Relaxed structures from a DFT study of atomic Cl adsorbed on hydroxylated bixbyite Y2O3(111), with 3.1 bridging OH per nm²

They can include metastable forms and reference structures, such as a clean host or a free molecule. Learned potentials proposed many of the starting structures, and made any amorphous part.

A slab (ClH12O78Y48, net moment 1 μB), relaxed in r2SCAN+rVV10 with the first 49 atoms held:
139
Lattice="14.9658 0 0 -7.4829 12.9608 0 0 0 28" pbc="T T F"
H -1.825 3.313 5.002
H 5.525 9.718 5.001
H -3.696 12.884 5
H 0.259 6.599 5.153
H -1.896 9.438 5.152
H 1.629 9.884 5.155
O -1.912 3.443 5.949
O 5.454 9.578 5.948
O -3.539 12.895 5.947
O 0.044 6.606 6.089
O -1.782 9.615 6.089
O 1.737 9.692 6.09
O 3.625 6.319 6.573
O -3.821 6.657 6.573
O 0.195 12.936 6.573
O 10.947 0.073 6.771
O 9.253 3.142 6.771
O 2.075 3.438 6.77
O 5.58 3.372 6.772
O 7.615 6.438 6.772
O 9.425 9.44 6.77
Y -1.958 5.545 7.085
Y 3.656 8.487 7.086
Y -1.699 11.879 7.085
Y 3.739 2.058 7.239
Y 7.326 2.067 7.162
Y 11.31 2.204 7.24
Y 9.509 5.306 7.162
Y 5.612 5.577 7.162
Y 7.397 8.688 7.24
Y 1.765 5.472 7.426
Y -0.001 8.637 7.362
Y -3.624 8.691 7.426
Y 1.857 11.748 7.427
Y 0.221 2.395 7.503
Y -5.519 11.567 7.505
Y 5.295 11.95 7.504
O 1.839 0.818 7.775
O 13.335 1.179 7.775
O 7.274 10.954 7.776
O 5.481 0.798 8.087
O 11.531 4.343 8.086
O -0.264 4.528 8.118
O 5.435 7.81 8.087
O 3.69 10.464 8.118
O -3.429 10.92 8.118
O -1.657 7.545 8.301
O 1.773 7.75 8.301
O -0.12 10.617 8.302
O 7.574 2.325 9.299
O 5.71 5.239 9.303
O 9.171 5.398 9.301
O 11.038 1.929 9.471
O 3.643 2.438 9.477
O 7.773 8.588 9.479
O 2.049 5.149 9.643
O -4.047 8.607 9.637
O 1.984 12.151 9.643
O 0.237 2.147 9.743
O -5.732 11.677 9.742
O 5.483 12.076 9.744
Y 2.102 0.941 10.098
Y 13.099 1.341 10.114
Y 7.242 10.666 10.115
Y 5.625 1.351 10.183
Y 11.001 4.191 10.184
Y 5.836 7.421 10.187
Y 0.013 4.337 10.348
Y -3.725 10.765 10.336
Y 7.49 4.325 10.355
Y 3.697 10.791 10.357
Y 9.142 1.231 10.461
Y 3.98 4.441 10.479
Y 1.879 7.286 10.535
Y 9.338 7.295 10.481
Y -2.112 7.665 10.513
Y 0.193 10.964 10.53
O -0.224 6.493 10.921
O -1.748 9.881 10.937
O 4.037 0.007 10.998
O 12.943 3.472 11.015
O 1.899 9.531 10.966
O 5.472 9.461 11.018
O 7.206 0.111 11.186
O 11.286 6.178 11.169
O 3.964 6.679 11.174
O 5.8 3.231 11.389
O 9.282 3.402 11.386
O 7.39 6.334 11.389
O 13.203 0.859 12.35
O 1.682 1.076 12.363
O 7.624 10.978 12.354
O 9.581 0.859 12.554
O 0.304 4.145 12.568
O 3.465 4.247 12.584
O 9.467 7.848 12.582
O -4.008 10.652 12.569
O 3.719 11.106 12.579
O 1.704 7.386 12.778
O -1.922 7.761 12.754
O 0.138 10.772 12.833
Y -1.731 3.176 13.221
Y -0.219 6.332 13.213
Y 2.084 9.567 13.245
Y -1.959 9.871 13.236
Y 5.591 9.856 13.218
Y -3.901 12.884 13.157
Y 7.483 12.951 13.297
Y 7.685 0.042 13.416
Y 3.658 6.401 13.42
Y -3.755 6.564 13.406
Y 9.4 3.084 13.538
Y 5.474 3.334 13.533
Y 7.637 6.58 13.54
Y 11.336 0.148 13.583
Y 1.967 3.093 13.593
Y 9.172 9.721 13.579
O 7.387 2.222 13.924
O -2.069 5.207 13.855
O 9.384 5.273 13.923
O 5.726 5.49 13.913
O 3.971 8.565 13.878
O -1.853 12.141 13.878
O 3.865 1.909 14.074
O 11.381 2.325 14.089
O 7.264 8.678 14.091
O -0.023 2.023 14.567
O 5.753 11.899 14.564
O -5.684 11.979 14.558
O 2.035 5.156 14.738
O -3.869 8.714 14.666
O 2.008 12.152 14.735
Cl -0.017 8.612 15.129
H -0.254 2.042 15.499
H 5.846 11.69 15.497
H -5.552 12.183 15.487
H -3.627 8.69 15.596
H 1.862 5.394 15.653
H 1.878 11.914 15.656

A slab (ClH12O78Y48, net moment 1 μB), relaxed in r2SCAN+rVV10 with the first 49 atoms held:
139
Lattice="14.9658 0 0 -7.4829 12.9608 0 0 0 28" pbc="T T F"
H -1.825 3.313 5.002
H 5.525 9.718 5.001
H -3.696 12.884 5
H 0.259 6.599 5.153
H -1.896 9.438 5.152
H 1.629 9.884 5.155
O -1.912 3.443 5.949
O 5.454 9.578 5.948
O -3.539 12.895 5.947
O 0.044 6.606 6.089
O -1.782 9.615 6.089
O 1.737 9.692 6.09
O 3.625 6.319 6.573
O -3.821 6.657 6.573
O 0.195 12.936 6.573
O 10.947 0.073 6.771
O 9.253 3.142 6.771
O 2.075 3.438 6.77
O 5.58 3.372 6.772
O 7.615 6.438 6.772
O 9.425 9.44 6.77
Y -1.958 5.545 7.085
Y 3.656 8.487 7.086
Y -1.699 11.879 7.085
Y 3.739 2.058 7.239
Y 7.326 2.067 7.162
Y 11.31 2.204 7.24
Y 9.509 5.306 7.162
Y 5.612 5.577 7.162
Y 7.397 8.688 7.24
Y 1.765 5.472 7.426
Y -0.001 8.637 7.362
Y -3.624 8.691 7.426
Y 1.857 11.748 7.427
Y 0.221 2.395 7.503
Y -5.519 11.567 7.505
Y 5.295 11.95 7.504
O 1.839 0.818 7.775
O 13.335 1.179 7.775
O 7.274 10.954 7.776
O 5.481 0.798 8.087
O 11.531 4.343 8.086
O -0.264 4.528 8.118
O 5.435 7.81 8.087
O 3.69 10.464 8.118
O -3.429 10.92 8.118
O -1.657 7.545 8.301
O 1.773 7.75 8.301
O -0.12 10.617 8.302
O 7.573 2.32 9.311
O 5.715 5.241 9.314
O 9.175 5.397 9.323
O 11.023 1.927 9.476
O 3.645 2.449 9.476
O 7.787 8.579 9.482
O 2.049 5.152 9.642
O -4.04 8.606 9.643
O 1.986 12.141 9.639
O 0.226 2.147 9.731
O -5.736 11.69 9.728
O 5.501 12.081 9.732
Y 2.102 0.948 10.108
Y 13.092 1.341 10.11
Y 7.257 10.666 10.109
Y 5.617 1.345 10.189
Y 10.993 4.198 10.197
Y 5.848 7.423 10.191
Y 0.004 4.318 10.322
Y -3.741 10.793 10.319
Y 3.731 10.793 10.315
Y 7.486 4.328 10.386
Y 9.126 1.198 10.465
Y 3.977 4.444 10.49
Y 1.88 7.289 10.533
Y 9.352 7.298 10.519
Y -2.096 7.687 10.528
Y 0.213 10.919 10.537
O -0.216 6.481 10.906
O 1.969 9.515 10.908
O -1.763 9.904 10.912
O 4.025 0.032 11.002
O 12.927 3.467 11.013
O 5.489 9.463 10.995
O 7.184 0.047 11.182
O 11.329 6.205 11.192
O 3.949 6.702 11.188
O 5.789 3.229 11.404
O 9.277 3.358 11.401
O 7.39 6.349 11.42
O 13.182 0.858 12.346
O 1.645 1.116 12.346
O 7.627 10.996 12.341
O 0.269 4.112 12.528
O -4.075 10.685 12.508
O 3.765 11.125 12.519
O 9.539 0.794 12.575
O 3.44 4.289 12.591
O 9.497 7.855 12.623
O 1.647 7.459 12.849
O -1.816 7.797 12.843
O 0.183 10.624 12.861
Y -0.19 6.228 13.146
Y 2.173 9.65 13.146
Y -1.769 3.158 13.221
Y 5.619 9.868 13.195
Y -2.014 10.014 13.173
Y -3.876 12.914 13.206
Y 0.005 0.004 13.283
Y 3.655 6.434 13.423
Y -3.672 6.656 13.446
Y 0.062 12.854 13.419
Y 9.35 2.862 13.521
O 9.41 5.13 13.461
Y 11.344 0.107 13.574
Y 1.95 3.086 13.575
Y 5.45 3.328 13.552
Y 7.613 6.633 13.595
Y 9.191 9.749 13.586
O 7.326 2.132 13.93
O -2.061 5.201 13.869
O 5.715 5.505 13.93
O 4.015 8.572 13.864
O -1.964 12.145 13.866
O 3.809 1.974 14.097
O 11.362 2.261 14.115
O 7.262 8.712 14.059
O -0.053 2.038 14.559
O -3.728 8.93 14.622
O 5.747 11.897 14.558
O -5.702 12.003 14.564
O 1.862 5.222 14.689
O 2.028 11.959 14.691
H -0.284 2.042 15.492
H 5.863 11.676 15.486
H -5.561 12.192 15.495
H 1.773 5.349 15.637
H -3.704 8.766 15.569
H 1.962 11.818 15.639
Cl 9.497 6.297 15.693
